Relaxed structures: P-3m1 MgBr2(0001) on Fm-3m K2Pt(111)

7 cells of MgBr2(0001) on 4 of K2Pt(111), with [1-540] along [10-1]; the film is strained by +4.8% and +4.8% in the plane and −3.1% along its normal. The learned potential PET-MAD placed the film on the substrate, for up to three pairs of terminations. DFT then relaxed up to 6 Å on each side of the interface, with the rest of the substrate held and the rest of the film rigid, and the same atoms of each slab alone.

The interface (42 Br, 48 K, 21 Mg and 24 Pt atoms), relaxed in r2SCAN+rVV10:
135
Lattice="10.5998 0 0 -5.2999 9.1797 0 0 0 56" pbc="T T F"
K 0.008 0.014 7.047
K 5.308 0.014 7.047
K -2.642 4.604 7.047
K 2.658 4.604 7.047
Pt 2.655 1.543 8.205
Pt 7.955 1.543 8.205
Pt 0.005 6.133 8.205
Pt 5.305 6.133 8.205
K 0.01 3.073 9.284
K 5.31 3.073 9.284
K -2.64 7.663 9.284
K 2.66 7.663 9.284
K 2.65 1.532 11.437
K 7.95 1.532 11.437
K 0 6.122 11.437
K 5.3 6.122 11.437
Pt 0 3.06 12.505
Pt 5.3 3.06 12.505
Pt -2.65 7.65 12.505
Pt 2.65 7.65 12.505
K 0 0 13.587
K 5.3 0 13.587
K -2.65 4.59 13.587
K 2.65 4.59 13.587
K 0 3.06 15.751
K 5.3 3.06 15.751
K -2.65 7.65 15.751
K 2.65 7.65 15.751
Pt 0 0 16.833
Pt 5.3 0 16.833
Pt -2.65 4.59 16.833
Pt 2.65 4.59 16.833
K 2.65 1.53 17.914
K 7.95 1.53 17.914
K 0 6.12 17.914
K 5.3 6.12 17.914
K 0 0 20.078
K 5.3 0 20.078
K -2.65 4.59 20.078
K 2.65 4.59 20.078
Pt 2.65 1.53 21.16
Pt 7.95 1.53 21.16
Pt 0 6.12 21.16
Pt 5.3 6.12 21.16
K 0 3.06 22.242
K 5.3 3.06 22.242
K -2.65 7.65 22.242
K 2.65 7.65 22.242
K 2.65 1.53 24.406
K 7.95 1.53 24.406
K 0 6.12 24.406
K 5.3 6.12 24.406
Pt 0 3.06 25.487
Pt 5.3 3.06 25.487
Pt -2.65 7.65 25.487
Pt 2.65 7.65 25.487
K -2.648 4.586 26.594
K 2.653 4.59 26.598
K 0.002 9.179 26.597
K 5.299 9.178 26.597
K 0.016 3.019 28.721
K 5.305 3.053 28.714
K -2.667 7.661 28.716
K 2.688 7.658 28.727
Pt 5.304 0.008 29.867
Pt 2.673 4.577 29.871
Pt 7.955 4.572 29.86
Pt -5.292 9.167 29.912
K 0.008 6.116 30.714
K 2.653 1.519 30.939
K 7.955 1.525 30.931
K 5.327 6.102 30.934
Br -0.698 2.084 33.932
Br 3.847 7.315 33.939
Br -2.954 8.63 33.928
Br 6.138 0.767 33.962
Br 3.103 3.374 33.961
Br 6.872 4.702 33.953
Br 0.068 5.999 34.01
Mg -5.231 9.072 35.338
Mg 3.854 1.201 35.402
Mg 7.632 2.512 35.406
Mg 0.83 3.798 35.404
Mg 4.619 5.133 35.405
Mg -2.221 6.45 35.398
Mg 1.59 7.765 35.407
Br 8.411 0.319 36.821
Br 1.572 1.62 36.83
Br 5.365 2.947 36.845
Br -1.455 4.258 36.831
Br 2.348 5.557 36.833
Br 6.125 6.904 36.824
Br -0.689 8.204 36.837
Br 6.128 0.759 40.068
Br -0.686 2.07 40.068
Br 3.099 3.381 40.068
Br 6.885 4.693 40.068
Br 0.071 6.004 40.068
Br 3.857 7.316 40.068
Br -2.958 8.627 40.068
Mg 3.857 1.196 41.499
Mg 7.643 2.508 41.499
Mg 0.829 3.819 41.499
Mg 4.614 5.13 41.499
Mg -2.2 6.442 41.499
Mg 1.586 7.753 41.499
Mg -5.229 9.065 41.499
Br 8.398 0.322 42.931
Br 1.584 1.633 42.931
Br 5.37 2.945 42.931
Br -1.444 4.256 42.931
Br 2.341 5.567 42.931
Br 6.127 6.879 42.931
Br -0.687 8.19 42.931
Br 6.125 0.76 46.126
Br -0.69 2.071 46.126
Br 3.096 3.383 46.126
Br 6.882 4.694 46.126
Br 0.067 6.005 46.126
Br 3.853 7.317 46.126
Br -2.961 8.628 46.126
Mg 3.85 1.198 47.557
Mg 7.636 2.509 47.557
Mg 0.822 3.821 47.557
Mg 4.608 5.132 47.557
Mg -2.207 6.444 47.557
Mg 1.579 7.755 47.557
Mg -5.235 9.066 47.557
Br 8.394 0.323 48.996
Br 1.58 1.634 48.996
Br 5.365 2.946 48.996
Br -1.449 4.257 48.996
Br 2.337 5.569 48.996
Br 6.122 6.88 48.996
Br -0.692 8.191 48.996

The strained slab of P-3m1 MgBr2(0001) alone (42 Br and 21 Mg atoms), relaxed in r2SCAN+rVV10:
63
Lattice="10.5998 0 0 -5.2999 9.1797 0 0 0 28.8" pbc="T T F"
Br 6.133 0.752 6.891
Br -0.681 2.064 6.891
Br 3.104 3.375 6.891
Br 6.89 4.687 6.891
Br 0.076 5.998 6.891
Br 3.862 7.309 6.891
Br -2.953 8.621 6.891
Mg 3.861 1.192 8.332
Mg 7.647 2.503 8.332
Mg 0.832 3.815 8.332
Mg 4.618 5.126 8.332
Mg -2.196 6.437 8.332
Mg 1.59 7.749 8.332
Mg -5.225 9.06 8.332
Br 8.405 0.315 9.764
Br 1.591 1.627 9.764
Br 5.376 2.938 9.764
Br -1.438 4.249 9.764
Br 2.348 5.561 9.764
Br 6.133 6.872 9.764
Br -0.681 8.184 9.764
Br 6.135 0.753 12.98
Br -0.68 2.064 12.98
Br 3.106 3.376 12.98
Br 6.892 4.687 12.98
Br 0.077 5.999 12.98
Br 3.863 7.31 12.98
Br -2.951 8.621 12.98
Mg 3.864 1.191 14.412
Mg 7.649 2.502 14.412
Mg 0.835 3.813 14.412
Mg 4.621 5.125 14.412
Mg -2.193 6.436 14.412
Mg 1.592 7.747 14.412
Mg -5.222 9.059 14.412
Br 8.405 0.316 15.844
Br 1.591 1.627 15.844
Br 5.377 2.939 15.844
Br -1.438 4.25 15.844
Br 2.348 5.562 15.844
Br 6.134 6.873 15.844
Br -0.681 8.184 15.844
Br 6.131 0.754 19.039
Br -0.683 2.066 19.039
Br 3.103 3.377 19.039
Br 6.888 4.689 19.039
Br 0.074 6 19.039
Br 3.86 7.311 19.039
Br -2.954 8.623 19.039
Mg 3.857 1.192 20.469
Mg 7.643 2.504 20.469
Mg 0.829 3.815 20.469
Mg 4.614 5.127 20.469
Mg -2.2 6.438 20.469
Mg 1.586 7.749 20.469
Mg -5.228 9.061 20.469
Br 8.4 0.317 21.909
Br 1.586 1.629 21.909
Br 5.372 2.94 21.909
Br -1.442 4.252 21.909
Br 2.343 5.563 21.909
Br 6.129 6.874 21.909
Br -0.685 8.186 21.909
